Relaxed crystal structures

Sb2O3 (Fd-3m), relaxed in HSE06:
{"group": "Fd-3m", "origin": 1, "cell": {"a": 11.502}, "sites": [["Sb", "32e", 0.8894, 0.8894, 0.8894], ["O", "48f", 0.1805, 0, 0]]}
